Relaxed structures from a DFT study of MoI2 adsorbed on Si-terminated hexagonal MoSi2(10-11)

They can include metastable forms and reference structures, such as a clean host or a free molecule. Learned potentials proposed many of the starting structures, and made any amorphous part.

A slab (I2Mo19Si42), relaxed in rev-vdW-DF2 with the first 27 atoms held:
63
Lattice="10.3614 0 0 -1.1248 10.3002 0 0 0 22.5" pbc="T T F"
Si 4.466 0.665 6
Si 9.451 2.389 6.018
Si 7.545 4.098 6
Si 2.169 5.822 6.018
Si 0.262 7.532 6
Si 5.248 9.255 6.018
Si 1.502 1.751 6.596
Si 4.58 5.184 6.596
Si 7.659 8.617 6.596
Si 7.383 1.099 7.139
Mo 5.476 2.832 7.148
Si 0.1 4.532 7.139
Mo 8.555 6.265 7.148
Si 3.179 7.965 7.139
Mo 1.273 9.699 7.148
Mo 9.818 0.487 7.717
Mo 2.536 3.92 7.717
Mo 5.614 7.354 7.717
Si 3.408 1.566 8.296
Mo 8.417 3.292 8.287
Si 6.487 4.999 8.296
Mo 1.134 6.726 8.287
Si -0.796 8.433 8.296
Mo 4.213 10.159 8.287
Si 0.491 2.657 8.839
Si 3.57 6.09 8.839
Si 6.649 9.524 8.839
Si 1.396 0.369 9.369
Si 6.373 2.109 9.434
Si 4.474 3.807 9.373
Si 9.435 5.558 9.416
Si 7.541 7.239 9.379
Si 2.161 8.952 9.422
Si 8.754 1.482 10.108
Si 1.476 4.905 10.07
Si 4.576 8.34 10.076
Si 4.307 0.824 10.531
Mo 2.329 2.547 10.536
Mo 5.431 5.986 10.454
Mo 8.496 9.432 10.48
Si 7.349 4.242 10.626
Si 0.085 7.698 10.602
Mo 9.768 3.644 11.071
Mo 6.726 0.165 11.187
Mo 2.522 7.036 11.188
Mo 5.263 3.061 11.619
Mo 8.337 6.497 11.623
Mo 1.082 9.888 11.59
Si 0.363 1.281 11.834
Si 3.367 4.67 11.826
Si 6.483 8.147 11.842
Si 0.386 5.807 12.236
Si 3.484 9.262 12.222
Si 7.661 2.379 12.368
Si 3.438 1.58 12.752
Si 6.299 5.153 12.815
Si 4.565 6.823 12.807
Si 9.377 8.601 12.808
Si 8.77 0.1 12.859
Si 1.218 3.461 12.871
Mo 9.667 2.297 13.905
I 8.688 4.461 15.108
I 0.575 0.977 15.811

A slab (I2Mo19Si42), relaxed in rev-vdW-DF2 with the first 27 atoms held:
63
Lattice="10.3614 0 0 -1.1248 10.3002 0 0 0 22.5" pbc="T T F"
Si 4.466 0.665 6
Si 9.451 2.389 6.018
Si 7.545 4.098 6
Si 2.169 5.822 6.018
Si 0.262 7.532 6
Si 5.248 9.255 6.018
Si 1.502 1.751 6.596
Si 4.58 5.184 6.596
Si 7.659 8.617 6.596
Si 7.383 1.099 7.139
Mo 5.476 2.832 7.148
Si 0.1 4.532 7.139
Mo 8.555 6.265 7.148
Si 3.179 7.965 7.139
Mo 1.273 9.699 7.148
Mo 9.818 0.487 7.717
Mo 2.536 3.92 7.717
Mo 5.614 7.354 7.717
Si 3.408 1.566 8.296
Mo 8.417 3.292 8.287
Si 6.487 4.999 8.296
Mo 1.134 6.726 8.287
Si -0.796 8.433 8.296
Mo 4.213 10.159 8.287
Si 0.491 2.657 8.839
Si 3.57 6.09 8.839
Si 6.649 9.524 8.839
Si 1.387 0.354 9.383
Si 6.356 2.116 9.414
Si 4.463 3.807 9.37
Si 9.449 5.513 9.421
Si 7.553 7.228 9.37
Si 2.161 8.979 9.412
Si 8.742 1.438 10.028
Si 4.522 8.337 10.02
Si 1.498 4.893 10.071
Mo 2.343 2.536 10.505
Mo 5.421 6.006 10.494
Si 4.281 0.826 10.574
Si 7.364 4.267 10.559
Si 0.066 7.652 10.568
Mo 8.525 9.377 10.595
Mo 6.687 0.2 11.1
Mo 9.798 3.581 11.143
Mo 2.519 7.084 11.118
Mo 5.279 3.075 11.6
Mo 8.33 6.418 11.604
Si 0.255 1.248 11.717
Mo 1.152 9.917 11.679
Si 6.351 8.129 11.752
Si 3.366 4.717 11.862
Si 7.65 2.418 12.231
Si 3.559 9.244 12.235
Si 0.363 5.585 12.314
Si 8.6 0.146 12.8
Si 3.363 1.837 12.817
Si 6.284 5.151 12.811
Si 1.528 3.421 12.87
Si 4.501 6.875 12.877
Mo 0.203 7.848 13.113
Si 8.188 8.271 13.328
I 1.421 0.002 14.44
I 1.521 6.839 15.254

A slab (I2Mo19Si42), relaxed in rev-vdW-DF2 with the first 27 atoms held:
63
Lattice="10.3614 0 0 -1.1248 10.3002 0 0 0 22.5" pbc="T T F"
Si 4.466 0.665 6
Si 9.451 2.389 6.018
Si 7.545 4.098 6
Si 2.169 5.822 6.018
Si 0.262 7.532 6
Si 5.248 9.255 6.018
Si 1.502 1.751 6.596
Si 4.58 5.184 6.596
Si 7.659 8.617 6.596
Si 7.383 1.099 7.139
Mo 5.476 2.832 7.148
Si 0.1 4.532 7.139
Mo 8.555 6.265 7.148
Si 3.179 7.965 7.139
Mo 1.273 9.699 7.148
Mo 9.818 0.487 7.717
Mo 2.536 3.92 7.717
Mo 5.614 7.354 7.717
Si 3.408 1.566 8.296
Mo 8.417 3.292 8.287
Si 6.487 4.999 8.296
Mo 1.134 6.726 8.287
Si -0.796 8.433 8.296
Mo 4.213 10.159 8.287
Si 0.491 2.657 8.839
Si 3.57 6.09 8.839
Si 6.649 9.524 8.839
Si 1.396 0.359 9.383
Si 6.349 2.092 9.418
Si 4.467 3.802 9.363
Si 9.455 5.525 9.395
Si 7.556 7.242 9.374
Si 2.174 8.962 9.424
Si 4.6 8.32 10.025
Si 8.742 1.47 10.078
Si 1.497 4.903 10.069
Mo 2.338 2.529 10.476
Si 7.335 4.226 10.539
Mo 5.423 5.977 10.478
Si 4.284 0.827 10.647
Si 0.081 7.681 10.58
Mo 8.572 9.435 10.562
Mo 6.726 0.17 11.164
Mo 9.774 3.659 11.155
Mo 2.511 7.042 11.157
Mo 5.261 3.047 11.595
Mo 8.315 6.388 11.581
Si 0.31 1.362 11.669
Mo 1.116 9.902 11.738
Si 3.405 4.698 11.846
Si 6.407 8.066 11.845
Si 0.405 5.839 12.225
Si 3.589 9.188 12.194
Si 7.637 2.493 12.278
Si 3.241 1.903 12.836
Si 1.437 3.475 12.838
Si 6.278 5.118 12.805
Si 8.454 0.125 12.901
Si 4.579 6.857 12.885
Si 9.05 8.182 12.932
Mo 0.332 0.019 13.673
I 1.847 9.347 14.529
I -0.021 1.171 16.047

A slab (I2Mo19Si42), relaxed in rev-vdW-DF2 with the first 27 atoms held:
63
Lattice="10.3614 0 0 -1.1248 10.3002 0 0 0 22.5" pbc="T T F"
Si 4.466 0.665 6
Si 9.451 2.389 6.018
Si 7.545 4.098 6
Si 2.169 5.822 6.018
Si 0.262 7.532 6
Si 5.248 9.255 6.018
Si 1.502 1.751 6.596
Si 4.58 5.184 6.596
Si 7.659 8.617 6.596
Si 7.383 1.099 7.139
Mo 5.476 2.832 7.148
Si 0.1 4.532 7.139
Mo 8.555 6.265 7.148
Si 3.179 7.965 7.139
Mo 1.273 9.699 7.148
Mo 9.818 0.487 7.717
Mo 2.536 3.92 7.717
Mo 5.614 7.354 7.717
Si 3.408 1.566 8.296
Mo 8.417 3.292 8.287
Si 6.487 4.999 8.296
Mo 1.134 6.726 8.287
Si -0.796 8.433 8.296
Mo 4.213 10.159 8.287
Si 0.491 2.657 8.839
Si 3.57 6.09 8.839
Si 6.649 9.524 8.839
Si 1.386 0.367 9.383
Si 6.37 2.115 9.433
Si 4.461 3.809 9.371
Si 9.421 5.515 9.423
Si 7.548 7.242 9.383
Si 2.18 8.974 9.403
Si 8.784 1.483 10.074
Si 1.475 4.903 10.094
Si 4.576 8.328 10.053
Mo 2.324 2.548 10.502
Mo 5.436 5.985 10.462
Si 0.106 7.667 10.513
Mo 8.502 9.404 10.545
Si 4.292 0.836 10.564
Si 7.363 4.255 10.607
Mo 6.697 0.169 11.138
Mo 2.519 7.049 11.155
Mo 9.777 3.592 11.292
Mo 5.243 3.08 11.606
Mo 8.339 6.496 11.638
Mo 1.129 9.848 11.587
Si 6.435 8.119 11.807
Si 3.34 4.694 11.852
Si 0.527 1.226 11.965
Si 3.517 9.253 12.209
Si 0.397 5.858 12.253
Si 7.5 2.458 12.426
Si 8.711 0.347 12.637
Si -0.72 8.459 12.719
Si 3.316 1.655 12.8
Si 6.289 5.195 12.82
Si 4.527 6.837 12.822
Si 1.574 3.398 12.95
Mo 9.625 2.53 13.639
I 8.022 10.223 15.146
I 9.467 4.054 15.815

A slab (I2Mo19Si42), relaxed in rev-vdW-DF2 with the first 27 atoms held:
63
Lattice="10.3614 0 0 -1.1248 10.3002 0 0 0 22.5" pbc="T T F"
Si 4.466 0.665 6
Si 9.451 2.389 6.018
Si 7.545 4.098 6
Si 2.169 5.822 6.018
Si 0.262 7.532 6
Si 5.248 9.255 6.018
Si 1.502 1.751 6.596
Si 4.58 5.184 6.596
Si 7.659 8.617 6.596
Si 7.383 1.099 7.139
Mo 5.476 2.832 7.148
Si 0.1 4.532 7.139
Mo 8.555 6.265 7.148
Si 3.179 7.965 7.139
Mo 1.273 9.699 7.148
Mo 9.818 0.487 7.717
Mo 2.536 3.92 7.717
Mo 5.614 7.354 7.717
Si 3.408 1.566 8.296
Mo 8.417 3.292 8.287
Si 6.487 4.999 8.296
Mo 1.134 6.726 8.287
Si -0.796 8.433 8.296
Mo 4.213 10.159 8.287
Si 0.491 2.657 8.839
Si 3.57 6.09 8.839
Si 6.649 9.524 8.839
Si 1.396 0.349 9.355
Si 6.376 2.1 9.415
Si 4.497 3.769 9.354
Si 9.414 5.543 9.41
Si 7.533 7.236 9.378
Si 2.182 8.96 9.424
Si 8.761 1.473 10.029
Si 1.407 4.899 10.008
Si 4.568 8.354 10.114
Mo 2.355 2.511 10.521
Mo 8.513 9.425 10.484
Si 4.288 0.845 10.626
Si 7.369 4.249 10.586
Mo 5.381 5.952 10.581
Si 0.089 7.672 10.567
Mo 6.722 0.206 11.127
Mo 9.801 3.623 11.127
Mo 2.514 7.036 11.196
Si 3.315 4.6 11.442
Mo 5.38 3.053 11.646
Mo 8.369 6.466 11.599
Mo 1.02 9.881 11.602
Si 0.163 1.245 11.801
Si 6.546 8.165 11.839
Si 7.744 2.39 12.219
Si 0.395 5.856 12.255
Si 3.422 9.35 12.273
Si 1.44 3.588 12.834
Si 9.358 8.568 12.825
Si 8.72 0 12.892
Si 6.511 5.197 12.884
Si 4.593 7.347 12.922
Si 2.37 1.485 13.061
Mo 4.146 5.143 13.546
I 4.649 2.345 14.306
I 2.988 5.689 15.901
